Relaxed point defects in Y2Ge3 (Immm)

Each is one defect in a periodic cell, named by the atoms that it adds and removes. Nearby atoms may have rearranged, and its site needn't be the most stable one. Unless it was free, the lattice is the bulk crystal's, which may come from another functional.

One interstitial H atom (Ge24HY16), relaxed in r2SCAN with the lattice free:
41
Lattice="-7.9719 6.8555 -0.0041 -7.9647 -6.8471 0.0055 -0.0043 6.8453 8.1875" pbc="T T T"
Y -9.948 3.392 1.941
Y -9.88 -3.52 1.982
Y -6.086 -3.413 1.968
Y -5.953 3.531 1.95
Y -8.007 -0.043 2.081
Y -11.975 0.103 2.089
Y -4.022 0.09 2.072
Y -7.973 6.941 2.094
H -7.966 -4.554 2.255
Ge -6.22 1.323 4.045
Ge -7.971 4.364 4.044
Ge -10.226 5.559 4.05
Ge -7.982 -2.454 4.128
Ge -10.228 -1.29 4.069
Ge -5.792 -1.214 4.059
Ge -9.79 1.242 4.063
Ge -3.987 2.535 4.058
Ge -11.953 2.581 4.057
Ge -5.764 5.629 4.058
Ge -9.821 8.065 4.117
Ge -6.157 8.14 4.136
Y -8.002 -0.04 6.038
Y -12.004 6.941 6.047
Y -8 6.795 6.051
Y -4.011 6.937 6.066
Y -9.951 3.392 6.162
Y -13.924 3.523 6.183
Y -5.938 3.535 6.16
Y -9.952 10.229 6.183
Ge -7.745 2.156 7.962
Ge -8.179 4.669 8.157
Ge -3.764 4.735 8.165
Ge -11.692 4.774 8.162
Ge -13.95 6.001 8.169
Ge -5.991 5.967 8.168
Ge -9.976 7.793 8.158
Ge -2 7.77 8.155
Ge -7.738 9.007 8.163
Ge -12.184 9.068 8.172
Ge -4.171 9.097 8.155
Ge -8.16 11.544 8.163

One Y vacancy (Ge36Y23), relaxed in r2SCAN:
59
Lattice="0 -6.4184 8.3625 0 0 16.7249 -12.187 0 0" pbc="T T T"
Ge -10.234 0 0.045
Ge -6.094 0 0.018
Ge -1.953 0 0.045
Y -8.149 0 2.302
Y -4.038 0 2.302
Ge -8.124 -3.072 4.196
Ge -4.063 -3.072 4.196
Ge -10.154 -1.259 4.183
Ge -6.094 -1.264 4.205
Ge -2.033 -1.259 4.183
Y 0 0 6.04
Y -8.138 0 6.112
Y -4.049 0 6.112
Y -10.169 -3.224 6.471
Y -6.094 -3.209 6.484
Y -2.018 -3.224 6.471
Ge 0 -4.559 8.408
Ge -8.141 -4.487 8.355
Ge -4.046 -4.487 8.355
Ge -8.133 -1.958 8.387
Ge -4.054 -1.958 8.387
Ge 0 -1.968 8.353
Ge -10.185 0 8.367
Ge -6.094 0 8.361
Ge -2.002 0 8.367
Y -10.182 -3.275 10.274
Y -2.005 -3.275 10.274
Y -6.094 -3.229 10.271
Y -8.125 0 10.636
Y -4.062 0 10.636
Y 0 0 10.635
Ge -10.154 -5.16 12.546
Ge -2.033 -5.16 12.546
Ge 0 -3.05 12.549
Ge -10.125 -1.272 12.531
Ge -6.094 -1.272 12.546
Ge -2.062 -1.272 12.531
Ge -6.094 -5.155 12.567
Ge -8.124 -3.347 12.559
Ge -4.063 -3.347 12.559
Y -8.119 0 14.433
Y -4.068 0 14.433
Y 0 0 14.384
Y -10.169 -3.195 14.834
Y -6.094 -3.209 14.846
Y -2.018 -3.195 14.834
Ge -8.133 -4.461 16.749
Ge -4.054 -4.461 16.749
Ge 0 -4.45 16.715
Ge -8.141 -1.932 16.718
Ge -4.046 -1.932 16.718
Ge 0 -1.859 16.771
Y -6.094 -3.19 18.634
Y -10.182 -3.144 18.637
Y -2.005 -3.144 18.637
Ge -10.125 -5.146 20.894
Ge -6.094 -5.147 20.909
Ge -2.062 -5.146 20.894
Ge 0 -3.368 20.912

One Ge vacancy (Ge35Y24), relaxed in r2SCAN:
59
Lattice="0 -6.4184 8.3625 0 0 16.7249 -12.187 0 0" pbc="T T T"
Ge -10.145 0 0
Ge -6.094 0 0
Ge -2.042 0 0
Y 0 -0.035 2.274
Ge -8.123 -3.209 4.181
Ge -4.064 -3.209 4.181
Ge 0 -3.209 4.181
Ge -6.094 -1.27 4.181
Ge -10.146 -1.221 4.181
Ge -2.041 -1.221 4.181
Y 0 -0.035 6.089
Y -10.153 -3.209 6.458
Y -6.094 -3.209 6.464
Y -2.034 -3.209 6.458
Ge -8.123 -4.48 8.359
Ge -4.064 -4.48 8.359
Ge 0 -4.469 8.393
Ge -8.123 -1.938 8.359
Ge -4.064 -1.938 8.359
Ge 0 -1.949 8.393
Ge -10.145 0 8.362
Ge -6.094 0 8.362
Ge -2.042 0 8.362
Y -10.132 -3.209 10.259
Y -6.094 -3.209 10.261
Y -2.055 -3.209 10.259
Y -8.13 -6.411 10.656
Y -4.057 -6.411 10.656
Y -8.13 -0.008 10.656
Y -4.057 -0.008 10.656
Ge -10.25 -5.096 12.544
Ge -6.094 -5.138 12.544
Ge -1.937 -5.096 12.544
Ge -8.138 -3.209 12.544
Ge -4.049 -3.209 12.544
Ge -10.25 -1.323 12.544
Ge -6.094 -1.28 12.544
Ge -1.937 -1.323 12.544
Y -8.13 -6.411 14.431
Y -4.057 -6.411 14.431
Y -8.13 -0.008 14.431
Y -4.057 -0.008 14.431
Y -10.132 -3.209 14.828
Y -6.094 -3.209 14.826
Y -2.055 -3.209 14.828
Ge -8.123 -4.48 16.728
Ge -4.064 -4.48 16.728
Ge 0 -4.469 16.694
Ge -8.123 -1.938 16.728
Ge -4.064 -1.938 16.728
Ge 0 -1.949 16.694
Y -10.153 -3.209 18.629
Y -6.094 -3.209 18.624
Y -2.034 -3.209 18.629
Y 0 -6.383 18.998
Ge -10.146 -5.197 20.906
Ge -2.041 -5.197 20.906
Ge -6.094 -5.149 20.906
Y 0 -6.383 22.814
